Relaxed crystal structures

BaZr2GeO (P4/nmm), relaxed in r2SCAN:
{"group": "P4/nmm", "origin": 2, "cell": {"a": 3.971, "c": 13.23}, "sites": [["Zr", "2a", 0.75, 0.25, 0], ["Ge", "2c", 0.25, 0.25, 0.1615], ["Zr", "2c", 0.25, 0.25, 0.7832], ["O", "2c", 0.25, 0.25, 0.6251], ["Ba", "2c", 0.25, 0.25, 0.401]]}

BaZrRuGeO (P4/nmm), relaxed in r2SCAN:
{"group": "P4/nmm", "origin": 2, "cell": {"a": 4.07, "c": 11.631}, "sites": [["Ru", "2a", 0.75, 0.25, 0], ["Ge", "2c", 0.25, 0.25, 0.1239], ["Zr", "2c", 0.25, 0.25, 0.8286], ["O", "2c", 0.25, 0.25, 0.6409], ["Ba", "2c", 0.25, 0.25, 0.3935]]}

BaLaRuGeO (P4/nmm), relaxed in r2SCAN:
{"group": "P4/nmm", "origin": 2, "cell": {"a": 4.272, "c": 12.218}, "sites": [["Ru", "2a", 0.75, 0.25, 0], ["Ge", "2c", 0.25, 0.25, 0.1036], ["La", "2c", 0.25, 0.25, 0.8145], ["O", "2c", 0.25, 0.25, 0.609], ["Ba", "2c", 0.25, 0.25, 0.3986]]}

SrZrVGeO (P4/nmm), relaxed in r2SCAN:
{"group": "P4/nmm", "origin": 2, "cell": {"a": 3.727, "c": 12.348}, "sites": [["V", "2a", 0.75, 0.25, 0], ["Ge", "2c", 0.25, 0.25, 0.1457], ["Zr", "2c", 0.25, 0.25, 0.7886], ["O", "2c", 0.25, 0.25, 0.6103], ["Sr", "2c", 0.25, 0.25, 0.4004]]}

SrZrVGeO (P4/nmm), relaxed in r2SCAN:
{"group": "P4/nmm", "origin": 2, "cell": {"a": 3.743, "c": 24.775}, "sites": [["Zr", "2c", 0.25, 0.25, 0.0433], ["Ge", "2c", 0.25, 0.25, 0.928], ["V", "4f", 0.75, 0.25, 0.1474], ["Ge", "2c", 0.25, 0.25, 0.7773], ["Zr", "2c", 0.25, 0.25, 0.2519], ["O", "2c", 0.25, 0.25, 0.3426], ["Sr", "2c", 0.25, 0.25, 0.6528], ["Sr", "2c", 0.25, 0.25, 0.4487], ["O", "2c", 0.25, 0.25, 0.5504]]}

BaSrZr2Nb2Ge2O2 (P4/nmm), relaxed in r2SCAN:
{"group": "P4/nmm", "origin": 2, "cell": {"a": 3.869, "c": 25.481}, "sites": [["Zr", "2c", 0.25, 0.25, 0.0438], ["Ge", "2c", 0.25, 0.25, 0.9331], ["Nb", "4f", 0.75, 0.25, 0.1462], ["Ge", "2c", 0.25, 0.25, 0.7749], ["Zr", "2c", 0.25, 0.25, 0.2501], ["O", "2c", 0.25, 0.25, 0.3349], ["Sr", "2c", 0.25, 0.25, 0.6548], ["Ba", "2c", 0.25, 0.25, 0.4472], ["O", "2c", 0.25, 0.25, 0.5569]]}

KZr2Nb2Ge2O (P4/nmm), relaxed in r2SCAN:
{"group": "P4/nmm", "origin": 2, "cell": {"a": 3.859, "c": 20.367}, "sites": [["Zr", "2c", 0.25, 0.25, 0.0535], ["Ge", "2c", 0.25, 0.25, 0.9152], ["Nb", "4f", 0.75, 0.25, 0.1837], ["Ge", "2c", 0.25, 0.25, 0.7156], ["Zr", "2c", 0.25, 0.25, 0.3214], ["O", "2c", 0.25, 0.25, 0.4157], ["K", "2c", 0.25, 0.25, 0.5532]]}

NaZr2Nb2Ge2O (P4/nmm), relaxed in r2SCAN:
{"group": "P4/nmm", "origin": 2, "cell": {"a": 3.841, "c": 19.58}, "sites": [["Zr", "2c", 0.25, 0.25, 0.0555], ["Ge", "2c", 0.25, 0.25, 0.9116], ["Nb", "4f", 0.75, 0.25, 0.1915], ["Ge", "2c", 0.25, 0.25, 0.7036], ["Zr", "2c", 0.25, 0.25, 0.3353], ["O", "2c", 0.25, 0.25, 0.4327], ["Na", "2c", 0.25, 0.25, 0.5485]]}

NaZr2Nb2Ge2O (P4/nmm), relaxed in r2SCAN:
{"group": "P4/nmm", "origin": 2, "cell": {"a": 3.883, "c": 19.023}, "sites": [["Zr", "2c", 0.25, 0.25, 0.0575], ["Ge", "2c", 0.25, 0.25, 0.9096], ["Nb", "4f", 0.75, 0.25, 0.1961], ["Ge", "2c", 0.25, 0.25, 0.6957], ["Zr", "2c", 0.25, 0.25, 0.3407], ["O", "2c", 0.25, 0.25, 0.4415], ["Na", "2b", 0.75, 0.25, 0.5]]}

NaHf2V2Ge2O (P4/nmm), relaxed in r2SCAN:
{"group": "P4/nmm", "origin": 2, "cell": {"a": 3.681, "c": 19.19}, "sites": [["Hf", "2c", 0.25, 0.25, 0.0525], ["Ge", "2c", 0.25, 0.25, 0.9058], ["V", "4f", 0.75, 0.25, 0.1891], ["Ge", "2c", 0.25, 0.25, 0.2865], ["Hf", "2c", 0.25, 0.25, 0.6686], ["O", "2c", 0.25, 0.25, 0.5695], ["Na", "2c", 0.25, 0.25, 0.4501]]}

NaHfTaV2Ge2O (P4/nmm), relaxed in r2SCAN:
{"group": "P4/nmm", "origin": 2, "cell": {"a": 3.622, "c": 19.106}, "sites": [["Ta", "2c", 0.25, 0.25, 0.0499], ["Ge", "2c", 0.25, 0.25, 0.9102], ["V", "4f", 0.75, 0.25, 0.1846], ["Ge", "2c", 0.25, 0.25, 0.2834], ["Hf", "2c", 0.25, 0.25, 0.6699], ["O", "2c", 0.25, 0.25, 0.5702], ["Na", "2c", 0.25, 0.25, 0.4498]]}

NaZr2Nb2Ge2O (P4/nmm), relaxed in PBEsol:
{"group": "P4/nmm", "origin": 2, "cell": {"a": 3.812, "c": 19.434}, "sites": [["Zr", "2c", 0.25, 0.25, 0.0555], ["Ge", "2c", 0.25, 0.25, 0.9122], ["Nb", "4f", 0.75, 0.25, 0.191], ["Ge", "2c", 0.25, 0.25, 0.7046], ["Zr", "2c", 0.25, 0.25, 0.3343], ["O", "2c", 0.25, 0.25, 0.4322], ["Na", "2c", 0.25, 0.25, 0.5495]]}

NaHf2Nb2Ge2O (P4/nmm), relaxed in PBEsol:
{"group": "P4/nmm", "origin": 2, "cell": {"a": 3.797, "c": 19.295}, "sites": [["Hf", "2c", 0.25, 0.25, 0.0552], ["Ge", "2c", 0.25, 0.25, 0.9132], ["Nb", "4f", 0.75, 0.25, 0.1904], ["Ge", "2c", 0.25, 0.25, 0.7039], ["Hf", "2c", 0.25, 0.25, 0.3331], ["O", "2c", 0.25, 0.25, 0.4314], ["Na", "2c", 0.25, 0.25, 0.5494]]}

LiZr2Nb2Ge2O (P4/nmm), relaxed in PBEsol:
{"group": "P4/nmm", "origin": 2, "cell": {"a": 3.813, "c": 18.279}, "sites": [["Zr", "2c", 0.25, 0.25, 0.0592], ["Ge", "2c", 0.25, 0.25, 0.9066], ["Nb", "4f", 0.75, 0.25, 0.2029], ["Ge", "2c", 0.25, 0.25, 0.6852], ["Zr", "2c", 0.25, 0.25, 0.3532], ["O", "2c", 0.25, 0.25, 0.4584], ["Li", "2b", 0.75, 0.25, 0.5]]}

BaLa2Ru2Ge2O (P4/nmm), relaxed in r2SCAN:
{"group": "P4/nmm", "origin": 2, "cell": {"a": 4.303, "c": 19.332}, "sites": [["La", "2c", 0.25, 0.25, 0.0737], ["Ge", "2c", 0.25, 0.25, 0.8783], ["Ru", "4f", 0.75, 0.25, 0.1874], ["Ge", "2c", 0.25, 0.25, 0.2528], ["La", "2c", 0.25, 0.25, 0.6961], ["O", "2c", 0.25, 0.25, 0.5681], ["Ba", "2c", 0.25, 0.25, 0.4355]]}

CsLaIr4Ge4 (P4/nmm), relaxed in r2SCAN:
{"group": "P4/nmm", "origin": 2, "cell": {"a": 4.23, "c": 24.625}, "sites": [["Ge", "2a", 0.75, 0.25, 0], ["Ir", "2c", 0.25, 0.25, 0.0538], ["La", "2c", 0.25, 0.25, 0.8974], ["Ge", "2c", 0.25, 0.25, 0.1554], ["Ir", "4f", 0.75, 0.25, 0.2079], ["Ge", "2c", 0.25, 0.25, 0.7418], ["Cs", "2c", 0.25, 0.25, 0.3564], ["Ge", "2c", 0.25, 0.25, 0.5492], ["Ir", "2b", 0.75, 0.25, 0.5]]}

CsLaIr4Ge4 (P4/nmm), relaxed in PBEsol:
{"group": "P4/nmm", "origin": 2, "cell": {"a": 4.2, "c": 24.117}, "sites": [["Ge", "2a", 0.75, 0.25, 0], ["Ir", "2c", 0.25, 0.25, 0.055], ["La", "2c", 0.25, 0.25, 0.8954], ["Ge", "2c", 0.25, 0.25, 0.1577], ["Ir", "4f", 0.75, 0.25, 0.2114], ["Ge", "2c", 0.25, 0.25, 0.7362], ["Cs", "2c", 0.25, 0.25, 0.358], ["Ge", "2c", 0.25, 0.25, 0.5512], ["Ir", "2b", 0.75, 0.25, 0.5]]}

CsThIr4Ge4 (P4/nmm), relaxed in PBEsol:
{"group": "P4/nmm", "origin": 2, "cell": {"a": 4.179, "c": 24.172}, "sites": [["Ge", "2a", 0.75, 0.25, 0], ["Ir", "2c", 0.25, 0.25, 0.0559], ["Th", "2c", 0.25, 0.25, 0.8972], ["Ge", "2c", 0.25, 0.25, 0.1563], ["Ir", "4f", 0.75, 0.25, 0.2094], ["Ge", "2c", 0.25, 0.25, 0.7367], ["Cs", "2c", 0.25, 0.25, 0.3579], ["Ge", "2c", 0.25, 0.25, 0.5524], ["Ir", "2b", 0.75, 0.25, 0.5]]}

CsThIr4Ge4 (P4/nmm), relaxed in r2SCAN:
{"group": "P4/nmm", "origin": 2, "cell": {"a": 4.209, "c": 24.684}, "sites": [["Ge", "2a", 0.75, 0.25, 0], ["Ir", "2c", 0.25, 0.25, 0.0546], ["Th", "2c", 0.25, 0.25, 0.8994], ["Ge", "2c", 0.25, 0.25, 0.1537], ["Ir", "4f", 0.75, 0.25, 0.2056], ["Ge", "2c", 0.25, 0.25, 0.7426], ["Cs", "2c", 0.25, 0.25, 0.3562], ["Ge", "2c", 0.25, 0.25, 0.5503], ["Ir", "2b", 0.75, 0.25, 0.5]]}

CsThIr4Ge4 (P4/mmm), relaxed in r2SCAN:
{"group": "P4/mmm", "cell": {"a": 4.189, "c": 12.379}, "sites": [["Th", "1a", 0, 0, 0], ["Ge", "2h", 0.5, 0.5, 0.104], ["Ir", "4i", 0, 0.5, 0.2035], ["Ge", "2g", 0, 0, 0.3122], ["Cs", "1d", 0.5, 0.5, 0.5]]}

CsThIr4Ge4 (P4mm), relaxed in r2SCAN:
{"group": "P4mm", "cell": {"a": 4.205, "c": 12.483}, "sites": [["Ge", "2c", 0.5, 0, 0], ["Ir", "1a", 0, 0, 0.1166], ["Th", "1b", 0.5, 0.5, 0.2068], ["Ge", "1a", 0, 0, 0.313], ["Ir", "2c", 0.5, 0, 0.4156], ["Ge", "1b", 0.5, 0.5, 0.5184], ["Cs", "1a", 0, 0, 0.7126], ["Ir", "1b", 0.5, 0.5, 0.905]]}
